Relaxed structures: Tc on amorphous HfSiO4

The learned potential PET-MAD made the oxide and the electrode by melting and quenching. DFT then relaxed the atoms toward forces of 0.1 eV/Å.

A periodic stack of oxide and electrode (Hf19O76Si19Tc85), relaxed in r2SCAN:
199
Lattice="10.5 0 0 0 10.5 0 0 0 27.5428" pbc="T T T"
O 1.511 8.862 0.265
Si 9.726 1.455 0.394
O 6.859 7.15 0.361
O 4.675 8.91 0.643
Hf 8.883 8.007 0.791
O 5.262 4.705 1.153
O 3.2 6.385 1.237
O 9.835 6.364 1.168
Si 5.988 8.203 1.28
Hf 5.331 0.578 1.358
O 2.701 3.713 1.384
O 7.001 9.476 1.404
O 3.145 0.611 1.577
Si 3.697 4.942 1.72
O 8.179 4.422 1.859
Hf 1.161 10.158 1.854
O 9.849 1.232 1.971
O 9.73 9.248 2.063
Hf 6.522 3.438 2.31
O 7.084 1.416 2.397
Si 9.101 5.615 2.406
O 4.841 2.222 2.472
O 5.694 7.601 2.747
Hf 2.917 2.254 2.765
O 8.163 6.925 2.86
O 1.976 8.699 2.871
Hf 8.429 0.118 3.191
O 3.683 4.807 3.368
O 1.39 0.856 3.52
O 10.067 5.236 3.619
Si 6.973 7.607 3.793
O 6.385 4.248 4.011
O 7.442 9.092 4.102
Si 2.23 8.324 4.416
O 3.347 7.154 4.57
O 3.213 1.905 4.75
Si 3.367 5.55 4.803
O 9.019 0.809 4.859
Si 2.157 0.715 5.002
O 6.622 6.671 5.041
O 0.843 7.736 5.037
O 2.741 9.696 5.137
Si 6.147 5.141 5.338
Hf 0.243 5.916 5.324
O 1.987 5.01 5.418
O 4.592 5.144 5.776
O 1.099 0.905 6.203
O 9.451 3.385 6.356
O 6.993 4.481 6.499
O 9.204 5.958 6.51
Hf 9.614 1.417 6.673
Si 8.533 4.56 6.983
Tc 1.484 0.224 8.163
Tc 7.033 8.99 8.279
Tc 3.94 3.973 8.632
O 8.359 4.576 8.577
Tc 7.831 0.677 8.73
Tc 9.934 10.018 9.146
Tc 5.123 10.226 9.3
Tc 5.493 2.132 9.424
Tc 2.864 1.708 9.46
Tc 8.833 7.657 9.475
Tc 5.862 4.939 9.592
Tc 5.813 7.391 9.602
Tc 2.776 9.175 9.614
Tc 0.264 2.233 9.674
Tc 7.93 2.862 9.679
Tc 9.892 5.045 9.842
Tc 1.797 4.282 9.876
Tc 3.426 6.653 9.878
Tc 0.802 7.053 9.887
Tc 7.061 9.445 10.933
Tc 1.183 0.164 11.16
Tc 9.094 0.974 11.176
Tc 3.866 0.478 11.446
Tc 4.326 3.495 11.355
Tc 7.829 6.737 11.533
Tc 4.662 8.552 11.52
Tc 9.712 8.853 11.464
Tc 7.227 4.245 11.576
Tc 6.472 1.384 11.835
Tc 9.793 3.53 11.816
Tc 1.973 2.606 11.891
Tc 2.351 5.558 11.895
Tc 5.064 5.91 11.937
Tc 1.962 8.184 11.986
Tc 10.385 6.309 12.182
Tc 8.213 10.135 13.204
Tc 6.567 7.747 13.323
Tc 0.032 1.417 13.421
Tc 4.29 1.909 13.524
Tc 8.142 2.327 13.536
Tc 5.939 3.747 13.499
Tc 2.711 10.242 13.562
Tc 0.604 4.213 13.733
Tc 0.379 9.316 13.736
Tc 5.421 10.034 13.653
Tc 3.379 4.649 13.805
Tc 8.508 5.018 13.819
Tc 3.749 7.509 13.751
Tc 9.128 7.607 14.031
Tc 1.407 6.697 14.451
Tc 2.142 2.381 14.755
Tc 5.621 5.809 14.802
Tc 6.261 1.423 15.312
Tc 7.398 9.282 15.477
Tc 8.965 0.659 15.572
Tc 9.887 3.091 15.652
Tc 2.268 8.796 15.719
Tc 0.939 0.511 15.839
Tc 7.253 3.843 15.827
Tc 5.007 8.491 15.767
Tc 3.881 0.494 15.877
Tc 4.465 3.459 15.918
Tc 9.897 5.713 15.979
Tc 7.521 6.785 15.992
Tc 1.841 4.492 16.096
Tc 10.03 8.541 16.245
Tc 3.611 6.347 16.355
Tc 1.218 7.072 17.447
Tc 2.321 2.126 17.517
Tc 5.951 10.431 17.537
Tc 7.861 1.681 17.599
Tc 5.767 5.357 17.553
Tc 5.418 2.502 17.801
Tc 8.432 4.172 17.847
Tc 6.522 8.028 17.85
Tc 10.357 1.605 17.87
Tc 3.663 8.899 17.869
Tc 8.647 9.626 17.943
Tc 0.498 4.217 18.097
Tc 1.277 9.921 18.097
Tc 3.38 4.28 18.217
Tc 9.035 6.739 18.196
Tc 3.794 0.682 18.813
Tc 3.687 6.669 18.86
O 6.971 6.508 19.263
Tc 10.3 8.4 19.357
Tc 1.402 5.834 19.564
Si 6.344 7.02 20.659
O 3.543 0.466 20.883
O 4.859 6.433 20.922
O 6.336 8.617 20.922
O 4.685 3.429 21.402
Hf 3.524 5.028 21.361
O 7.481 3.125 21.499
O 9.61 8.252 21.497
O 1.377 5.411 21.648
O 7.409 6.433 21.791
Hf 5.143 9.89 21.831
O 1.077 10.361 21.918
Si 2.439 0.686 22.035
O 5.962 1.099 22.034
Si 5.982 2.745 21.995
Si 8.67 7.222 22.322
O 8.983 0.779 22.58
O 10.175 3.502 22.621
O 2.191 2.158 22.666
Si 0.287 4.989 22.706
Hf 10.053 9.691 22.914
Hf 8.39 2.491 23.142
O 9.653 6.139 23.099
O 3.353 10.241 23.148
O 3.577 5.431 23.347
O 6.27 3.089 23.607
O 8.275 8.261 23.556
O 5.683 8.931 23.594
O 1.004 4.993 24.195
Hf 1.119 2.67 24.302
O 0.576 8.438 24.28
Si 6.86 8.316 24.478
Si 3.221 0.073 24.754
O 1.673 0.717 24.849
O 7.466 1.375 24.917
O 9.585 2.962 24.987
O 9.636 10.413 24.985
O 4.37 1.097 25.103
O 6.773 6.815 25.079
Hf 3.144 5.193 25.168
Hf 0.053 6.684 25.231
Hf 5.755 2.428 25.524
O 2.396 3.36 25.495
Si 8.201 0.176 25.698
O 2.951 9.304 25.726
O 7.267 9.346 25.698
O 4.893 4.229 25.765
Hf 0.821 9.638 26.035
O 9.38 5.355 26.131
O 1.818 6.608 26.101
Si 8.982 3.81 26.269
O 7.34 3.855 26.331
O 4.385 6.592 26.286
Hf 6.138 5.653 26.548
O 9.821 8.151 26.571
O 8.514 0.586 27.241
O 0.576 0.689 27.417
O 5.748 1.622 27.407
Hf 3.117 7.741 27.382
O 9.613 3.009 27.53

A periodic stack of oxide and electrode (Hf19O76Si19Tc85), relaxed in r2SCAN:
199
Lattice="10.5 0 0 0 10.5 0 0 0 27.0394" pbc="T T T"
O 8.574 5.894 0.109
Hf 2.586 6.953 0.068
O 0.288 3.799 0.287
O 7.808 0.608 0.571
O 2.657 5.016 0.579
O 0.704 7.389 0.653
O 3.607 0.483 1.196
Hf 10.258 9.178 1.173
O 4.859 3.44 1.326
Si 1.53 4.019 1.271
O 6.148 8.477 1.379
Hf 7.605 7.041 1.488
O 5.892 5.864 1.638
O 8.568 2.977 1.65
Si 8.495 1.384 1.837
O 2.189 2.634 1.842
Hf 4.471 9.18 1.817
O 9.915 0.608 2.054
O 3.04 7.596 2.144
Si 5.392 4.567 2.416
Hf 3.967 2.012 2.497
O 0.983 4.771 2.628
O 8.821 8.4 2.646
O 1.098 9.349 2.826
O 5.33 0.301 2.91
O 8.258 5.761 2.85
O 7.74 1.161 3.232
Si 2.139 8.215 3.346
O 6.394 3.728 3.357
O 4.077 4.782 3.402
O 10.387 2.663 3.886
Hf 8.258 4.182 3.88
Si 6.564 0.321 3.987
Hf 0.254 0.672 4.036
Si 0.724 4.072 4.059
O 3.384 9.088 4.065
Si 8.512 8.724 4.246
O 6.969 9.269 4.254
O 3.717 1.88 4.406
O 1.461 7.249 4.426
O 9.414 9.991 4.711
O 10.107 4.914 4.84
O 2.071 3.939 4.909
Si 3.552 4.605 4.93
O 8.804 7.525 5.228
O 6.331 1.136 5.332
O 1.565 10.43 5.337
O 7.699 4.953 5.6
Si 2.948 9.632 5.589
O 3.36 6.035 5.666
O 4.582 3.857 5.916
Si 2.048 6.924 5.952
Hf 4.759 1.83 6.256
Hf 9.364 6.085 6.423
O 3.969 10.468 6.448
O 2.647 8.325 6.494
O 0.868 6.411 6.886
Tc 0.156 0.114 7.085
Tc 6.863 4.929 7.423
Tc 10.236 2.395 7.614
Tc 4.473 4.299 8.075
Tc 2.664 10.479 8.396
Tc 8.392 3.614 8.676
Tc 9.674 9.026 8.668
Tc 8.139 6.617 8.806
Tc 8.211 1.008 8.879
Tc 5.983 2.236 9.035
Tc 3.319 2.266 9.111
Tc 5.405 6.894 9.155
Tc 5.257 10.269 9.194
Tc 0.747 6.596 9.339
Tc 0.747 1.168 9.409
Tc 0.73 4.058 9.382
Tc 3.161 8.154 9.419
Tc 7.353 8.943 9.659
Tc 3.119 5.176 9.825
Tc 6.125 4.549 10.084
Tc 1.054 9.27 10.411
Tc 8.846 5.091 10.662
Tc 9.155 0.026 10.897
Tc 3.479 0.389 11.037
Tc 9.664 7.605 11.07
Tc 7.662 2.469 11.212
Tc 10.057 2.765 11.197
Tc 7.028 6.888 11.16
Tc 2.169 2.937 11.259
Tc 4.696 8.463 11.336
Tc 6.286 0.401 11.354
Tc 4.665 2.899 11.434
Tc 4.605 5.968 11.642
Tc 2.094 7.175 11.663
Tc 0.929 0.778 12.116
Tc 0.353 5.263 12.074
Tc 6.867 4.618 12.536
Tc 7.664 8.997 12.511
Tc 2.679 4.809 12.892
Tc 2.475 9.412 12.873
Tc 10.287 8.891 13.162
Tc 8.872 6.36 13.299
Tc 8.95 0.996 13.425
Tc 3.508 1.668 13.517
Tc 6.161 2.064 13.481
Tc 4.978 9.881 13.489
Tc 8.778 3.474 13.588
Tc 6.142 6.999 13.61
Tc 0.92 2.992 13.664
Tc 4.855 4.366 13.88
Tc 3.693 7.349 14.025
Tc 1.062 7.005 14.22
Tc 0.765 0.385 14.618
Tc 7.205 10.188 14.755
Tc 10.379 4.965 14.95
Tc 7.355 5.002 15.234
Tc 8.397 7.897 15.317
Tc 2.611 4.892 15.437
Tc 2.953 9.755 15.369
Tc 5.005 0.768 15.696
Tc 2.343 2.185 15.71
Tc 9.995 2.409 15.833
Tc 7.384 2.456 15.796
Tc 5.657 8.466 15.864
Tc 5.123 5.96 15.96
Tc 0.301 8.72 15.958
Tc 4.763 3.224 16.114
Tc 9.001 0.098 16.35
Tc 2.982 7.42 16.559
Tc 0.819 6.245 17.097
Tc 9.127 4.727 17.206
Tc 0.962 0.575 17.252
Tc 7.296 6.773 17.291
Tc 1.193 3.666 17.352
Tc 6.477 4.229 17.706
Tc 7.148 9.738 17.714
Tc 3.339 1.315 17.775
Tc 4.433 9.583 17.757
Tc 6.215 1.431 17.924
Tc 3.563 4.854 17.874
Tc 9.557 7.606 17.901
Tc 8.641 2.452 18.004
Tc 1.841 9.01 18.051
Tc 4.823 7.032 18.199
Tc 4.478 2.936 19.036
O 7.638 9.289 19.617
O 10.071 8.159 20.146
O 9.739 0.331 20.374
Si 8.986 9.382 20.409
O 9.119 2.939 20.714
O 3.879 2.575 21.043
Si 10.037 1.668 21.246
O 1.129 2.08 21.245
O 8.939 5.683 21.25
O 6.739 4.087 21.466
Si 8.347 4.188 21.53
O 2.856 0.156 21.784
Si 2.641 1.764 21.761
Hf 10.056 7.148 21.988
O 8.671 8.846 22.004
Hf 4.949 3.877 22.31
O 3.764 5.39 22.323
O 1.537 7.694 22.431
O 9.597 1.214 22.735
O 0.528 5.422 22.953
O 8.792 3.906 23.079
Hf 2.547 9.314 23.152
O 2.941 2.344 23.279
O 6.179 10.031 23.306
Hf 2.42 6.074 23.573
Hf 7.682 8.698 23.747
Si 10.164 4.309 23.795
O 6.479 7.071 23.882
O 3.812 7.736 23.886
O 0.564 2.993 24.024
O 9.382 7.511 24.059
O 1.016 9.989 24.051
O 5.313 3.806 24.189
Hf 10.29 1.012 24.524
Si 5.414 10.232 24.7
O 3.79 10.384 24.664
Si 2.353 2.835 24.765
O 2.542 4.457 24.777
Si 5.161 7.373 24.781
O 8.489 10.221 25.024
O 9.738 4.961 25.21
O 1.535 6.915 25.359
O 1.485 1.619 25.531
O 5.736 8.789 25.462
O 6.164 0.875 25.601
O 8.801 2.057 25.718
O 4.594 6.25 25.836
O 3.608 2.46 25.902
Si 7.741 0.832 26.003
Hf 9.98 6.905 25.959
Hf 4.912 4.066 26.101
Hf 2.704 0.276 26.48
O 6.795 3.814 26.494
Hf 8.769 3.912 26.86
O 0.89 10.098 26.89
O 8.894 8.322 26.995
O 3.481 8.819 26.998

A periodic stack of oxide and electrode (Hf19O76Si19Tc85), relaxed in r2SCAN:
199
Lattice="10.5 0 0 0 10.5 0 0 0 26.8726" pbc="T T T"
O 4.114 9.077 0.211
Hf 10.164 1.526 0.317
O 1.904 4.777 0.479
O 8.263 1.3 0.596
Hf 8.799 5.967 0.782
Si 0.661 8.597 0.91
O 10.255 7.273 1.025
O 6.576 9.363 1.102
O 3.878 6.689 1.374
Si 3.608 8.282 1.546
O 10.276 9.876 1.545
O 7.289 6.764 1.563
O 2.022 8.487 1.79
O 0.712 1.945 1.993
O 9.203 4.48 2.018
O 6.058 2.232 2.124
Hf 2.881 5.19 2.065
O 3.228 2.992 2.304
Hf 6.69 8.238 2.799
O 4.522 8.742 2.801
Si 2.023 1.898 2.861
Si 4.789 2.893 2.896
O 2.903 0.58 3.022
O 4.89 4.547 3.074
Si 9.599 9.861 3.116
O 8.563 8.653 3.25
O 8.802 0.729 3.444
O 1.62 5.86 3.376
Si 8.908 4.505 3.586
O 7.327 4.292 3.917
Hf 7.051 1.374 4.073
O 6.128 6.735 4.092
O 0.353 9.674 4.123
O 6.2 10.128 4.063
O 9.534 5.878 4.199
O 4.888 2.094 4.302
O 1.677 2.483 4.338
O 9.614 3.254 4.346
Si 5.969 5.177 4.267
Hf 4.115 10.205 4.313
Si 0.602 6.036 4.635
O 2.792 8.858 4.838
Si 0.501 3.206 5.184
Si 1.252 8.936 5.262
O 0.726 7.404 5.459
O 5.406 4.579 5.638
O 0.909 4.736 5.575
O 6.855 1.751 5.995
O 3.921 0.451 6.236
O 0.343 2.365 6.541
Hf 5.099 2.88 6.609
O 1.134 9.834 6.622
O 3.105 2.914 6.756
Hf 2.042 1.187 7.082
Tc 8.917 5.699 7.855
Tc 7.384 1.437 8.021
Tc 4.466 9.948 7.993
Tc 10.297 3.767 8.104
Tc 7.334 4.031 8.64
Tc 4.074 7.791 8.634
Tc 2.729 3.616 8.704
Tc 6.97 9.095 8.731
Tc 1.173 9.184 8.753
Tc 9.272 0.005 8.886
Tc 6.717 6.747 9.043
Tc 1.134 6.815 9.188
Tc 5.418 1.74 9.475
Tc 5.089 4.243 9.497
Tc 0.809 1.54 9.57
Tc 3.02 0.353 9.835
Tc 8.913 2.56 9.957
Tc 9.257 5.682 10.196
Tc 9.539 8.336 10.266
Tc 0.684 3.967 10.39
Tc 2.795 5.493 10.477
Tc 5.114 9.471 10.457
Tc 7.442 0.241 10.613
Tc 4.878 6.715 10.842
Tc 3.071 2.711 10.945
Tc 2.658 8.37 10.866
Tc 7.101 5.14 11.143
Tc 0.587 10.085 11.148
Tc 7.114 8.075 11.301
Tc 6.913 2.629 11.665
Tc 0.694 6.324 11.728
Tc 4.833 1.089 11.974
Tc 9.2 1.35 12.18
Tc 1.047 2.106 12.255
Tc 4.737 4.147 12.253
Tc 8.888 9.351 12.625
Tc 9.773 4.132 12.746
Tc 4.683 8.872 12.838
Tc 2.535 10.337 12.883
Tc 0.67 8.342 12.973
Tc 2.09 4.489 13.065
Tc 5.938 6.545 13.084
Tc 8.691 6.613 13.08
Tc 3.126 6.875 13.158
Tc 6.951 0.402 13.356
Tc 3.206 2.24 13.671
Tc 7.28 4.436 13.675
Tc 0.277 0.382 14.221
Tc 5.695 2.488 14.233
Tc 6.923 8.633 14.311
Tc 8.521 2.316 14.411
Tc 0.679 6.017 14.533
Tc 4.686 4.981 14.66
Tc 0.68 2.985 14.807
Tc 4.558 10.475 14.803
Tc 2.058 8.719 15.011
Tc 9.425 7.913 15.096
Tc 4.648 7.819 15.398
Tc 8.776 10.312 15.425
Tc 9.19 4.723 15.503
Tc 2.291 0.837 15.649
Tc 6.92 6.295 15.563
Tc 2.78 6.087 15.833
Tc 2.927 3.512 15.917
Tc 6.644 0.932 16.113
Tc 6.676 3.746 16.333
Tc 9.452 2.144 16.797
Tc 7.156 8.661 16.876
Tc 0.513 7.373 16.977
Tc 4.444 1.965 17.071
Tc 0.643 9.982 17.117
Tc 0.716 4.691 17.215
Tc 4.86 9.913 17.251
Tc 2.961 8.256 17.411
Tc 8.439 6.103 17.463
Tc 1.369 2.3 17.558
Tc 4.68 4.682 17.583
Tc 5.47 6.985 17.624
Tc 8.426 0.221 17.925
Tc 2.672 6.101 18.328
Tc 9.308 8.36 18.253
Tc 2.478 0.241 18.377
Tc 6.862 2.39 18.366
Tc 8.703 3.956 18.494
Tc 4.691 3.092 19.268
O 1.005 5.427 19.38
O 9.617 7.369 20.221
Si 10.316 5.87 20.362
O 9.313 4.549 20.533
O 4.842 8.849 20.629
Hf 6.804 4.422 20.668
O 2.182 10.036 20.692
O 7.51 8.835 20.809
O 6.347 6.45 20.958
O 0.639 1.752 21.173
O 4.919 3.868 21.194
Si 6.148 8.028 21.247
O 10.018 9.738 21.17
Si 9.004 8.484 21.332
Si 3.343 8.955 21.296
Si 0.821 0.175 21.439
O 2.76 7.464 21.397
O 0.395 5.869 21.914
O 7.355 3.036 22.067
Hf 0.19 3.522 22.125
O 2.121 4.114 22.179
O 8.883 7.75 22.749
O 6.916 0.373 22.841
Hf 3.893 3.489 22.843
O 3.521 9.595 22.788
O 5.881 8.247 22.883
O 9.225 1.565 23.023
Hf 2.329 6.293 22.957
O 0.953 0.069 23.134
O 4.697 1.729 23.146
Si 7.586 1.803 23.074
O 9.382 4.505 23.432
O 4.11 5.405 23.415
O 0.966 7.829 23.591
Hf 5.175 10.465 23.702
O 0.777 2.593 23.899
Hf 9.93 6.472 23.856
Si 10.497 1.169 23.968
O 6.66 5.36 24.145
Hf 5.385 6.849 24.218
O 3.393 7.566 24.432
O 1.181 5.452 24.48
O 7.286 2.319 24.645
Hf 2.14 9.123 24.587
O 3.198 3.161 24.871
O 3.305 0.345 25.006
Hf 7.998 4.24 24.963
O 10.194 0.561 25.388
O 8.967 6.034 25.596
O 5.961 10.47 25.636
Hf 1.336 3.865 25.702
Si 3.281 1.776 25.809
O 5.997 7.856 25.768
O 9.963 3.332 26.232
O 1.142 8.901 26.271
O 1.812 1.931 26.494
Si 5.715 9.193 26.649
O 4.563 1.987 26.741
Hf 6.592 2.052 26.842
O 7.187 3.953 26.762

A periodic stack of oxide and electrode (Hf19O76Si19Tc85), relaxed in r2SCAN:
199
Lattice="10.5 0 0 0 10.5 0 0 0 26.8555" pbc="T T T"
Hf 2.052 4.633 0.124
Si 9.024 0.752 0.198
O 7.855 5.355 0.326
O 9.484 9.698 0.333
Hf 2.91 0.793 0.406
O 2.206 2.689 0.396
O 2.466 9.163 0.604
Si 6.265 1.493 0.725
O 10.494 3.879 0.89
O 5.578 6.439 0.937
O 6.442 3.047 1.001
Hf 9.512 5.576 1.199
O 8.601 7.561 1.356
O 1.161 0.606 1.46
O 9.124 1.491 1.657
Si 9.593 8.814 1.701
Hf 6.49 4.789 1.921
O 1.867 5.388 1.934
O 0.534 8.067 1.914
Hf 0.598 2.351 2.043
Si 2.054 8.678 2.138
O 3.738 0.528 2.199
O 6.375 0.758 2.298
O 3.237 7.628 2.51
O 8.347 4.818 2.774
O 9.11 9.633 2.974
Si 4.977 0.409 3.132
O 1.925 3.169 3.306
O 5.452 3.88 3.428
Si 1.798 4.769 3.472
O 6.129 6.397 3.471
Hf 8.47 0.955 3.633
O 1.972 9.502 3.565
O 9.848 2.485 3.792
O 5.099 9.434 3.854
O 0.301 5.091 4.092
Hf 4.179 6.986 4.05
O 3.023 5.449 4.303
O 4.91 1.424 4.409
O 7.324 2.497 4.602
Si 5.712 2.886 4.642
Hf 9.084 4.188 4.631
O 8.481 7.404 4.664
Si 7.096 6.623 4.786
O 7.404 10 4.943
O 9.782 0.38 5.135
Si 2.033 9.117 5.145
Si 5.962 9.362 5.27
O 7.446 5.208 5.465
O 5.982 7.708 5.482
O 3.248 8.06 5.514
O 0.648 8.441 5.589
Hf 9.253 8.973 5.638
O 4.954 3.159 6.084
O 2.209 10.485 6.05
Hf 0.367 1.609 6.33
O 2.162 2.509 6.409
O 9.511 3.236 6.422
O 5.25 10.139 6.486
Hf 3.874 1.377 6.737
Tc 4.205 4.57 7.601
Tc 3.48 7.199 7.735
Tc 8.13 2.206 7.979
Tc 1.49 9.527 8.09
Tc 6.724 9.628 8.105
Tc 9.429 4.469 8.241
Tc 8.411 6.685 8.349
Tc 1.835 3.104 8.384
Tc 9.2 9.594 8.364
Tc 6.375 4.609 8.531
Tc 1.855 5.588 8.742
Tc 5.646 7.48 8.793
Tc 10.302 1.396 8.967
Tc 5.819 1.703 9.147
Tc 0.191 7.596 9.222
Tc 3.061 0.469 9.365
Tc 3.84 3.17 9.724
Tc 2.775 8.104 10.036
Tc 5.188 9.909 10.02
Tc 7.833 0.493 10.129
Tc 8.114 3.329 10.188
Tc 0.247 3.775 10.252
Tc 4.01 5.737 10.292
Tc 8.109 8.353 10.328
Tc 6.854 6.033 10.435
Tc 0.554 10.081 10.5
Tc 9.379 5.822 10.888
Tc 1.893 1.833 11.06
Tc 5.863 3.745 11.211
Tc 1.552 5.676 11.233
Tc 9.768 1.806 11.565
Tc 5.183 7.844 11.553
Tc 4.686 1.437 11.663
Tc 0.451 8.047 11.951
Tc 2.915 9.722 12.013
Tc 3.345 4.092 12.422
Tc 6.326 9.894 12.398
Tc 8.884 9.939 12.372
Tc 7.16 1.812 12.608
Tc 8.019 7.266 12.589
Tc 8.39 4.228 12.746
Tc 3.084 6.879 12.746
Tc 5.719 5.776 12.804
Tc 0.74 3.566 12.944
Tc 0.809 0.004 13.39
Tc 2.861 1.626 13.384
Tc 10.397 6.076 13.382
Tc 5.532 3.547 13.938
Tc 9.391 1.768 14.015
Tc 4.218 8.942 14.128
Tc 5.129 0.89 14.44
Tc 6.475 7.907 14.413
Tc 1.669 8.258 14.437
Tc 9.515 8.407 14.424
Tc 1.872 5.109 14.735
Tc 7.592 10.385 14.74
Tc 7.411 5.447 14.82
Tc 4.347 6.064 14.895
Tc 9.642 4.137 15.142
Tc 1.115 2.183 15.188
Tc 7.24 2.348 15.49
Tc 3.533 3.056 15.494
Tc 2.739 0.076 15.659
Tc 10.124 0.025 15.829
Tc 10.256 6.437 16.02
Tc 5.464 9.558 16.419
Tc 8.142 8.376 16.521
Tc 5.745 4.181 16.603
Tc 3.507 7.906 16.567
Tc 6.045 6.903 16.688
Tc 5.062 1.471 16.909
Tc 1.151 8.561 16.908
Tc 9.529 2.443 17.041
Tc 1.269 4.064 17.039
Tc 7.662 0.464 17.24
Tc 8.111 5.241 17.241
Tc 3.62 5.216 17.254
Tc 1.131 0.724 17.676
Tc 7.375 2.97 18.106
Tc 3.315 2.995 18.202
Tc 1.338 6.353 18.159
Tc 9.584 7.478 18.185
Tc 9.649 10.002 18.544
Tc 9.89 4.407 18.695
Tc 0.995 2.507 19.146
O 8.901 7.031 20.125
O 3.245 2.088 20.267
Si 0.043 6.361 20.387
O 5.206 0.244 20.454
O 6.827 8.718 20.576
O 9.44 9.479 20.83
O 9.969 4.843 20.862
Si 4.629 1.637 21.034
Si 8.306 8.296 20.994
O 0.472 2.263 21.091
O 5.794 2.731 21.256
O 4.283 8.434 21.383
Si 5.577 9.44 21.351
O 0.608 7.213 21.624
Hf 2.014 1.508 22.175
O 1.575 10.112 22.199
Hf 10.291 3.682 22.512
O 1.885 3.931 22.48
O 8.496 7.801 22.53
O 4.01 1.414 22.562
Hf 0.074 8.936 22.556
O 3.19 6.281 22.659
Si 4.291 7.473 22.695
O 5.775 6.877 22.755
O 5.961 9.83 22.866
Hf 5.917 3.149 23.222
O 7.35 4.494 23.281
Si 2.886 4.848 23.349
O 9.022 2.364 23.374
O 4.249 4.111 23.733
Hf 7.42 6.395 23.677
O 0.9 1.964 23.804
O 10.062 5.353 23.774
O 9.799 10.265 23.858
O 3.926 8.422 23.996
Si 9.927 1.319 24.231
O 6.098 1.64 24.401
O 0.938 7.717 24.419
O 1.972 5.193 24.739
Hf 5.254 10.377 24.678
Si 0.54 6.134 24.772
O 8.392 7.236 25.205
O 3.17 10.44 25.344
O 5.924 6.249 25.357
Hf 2.571 8.502 25.457
O 9.83 1.475 25.861
O 6.121 9.047 25.893
O 3.403 6.923 26.248
O 0.362 6.025 26.391
Si 4.728 6 26.445
Hf 7.15 7.511 26.618
O 7.455 0.811 26.735
O 4.935 1.056 26.8
O 4.07 4.572 26.757
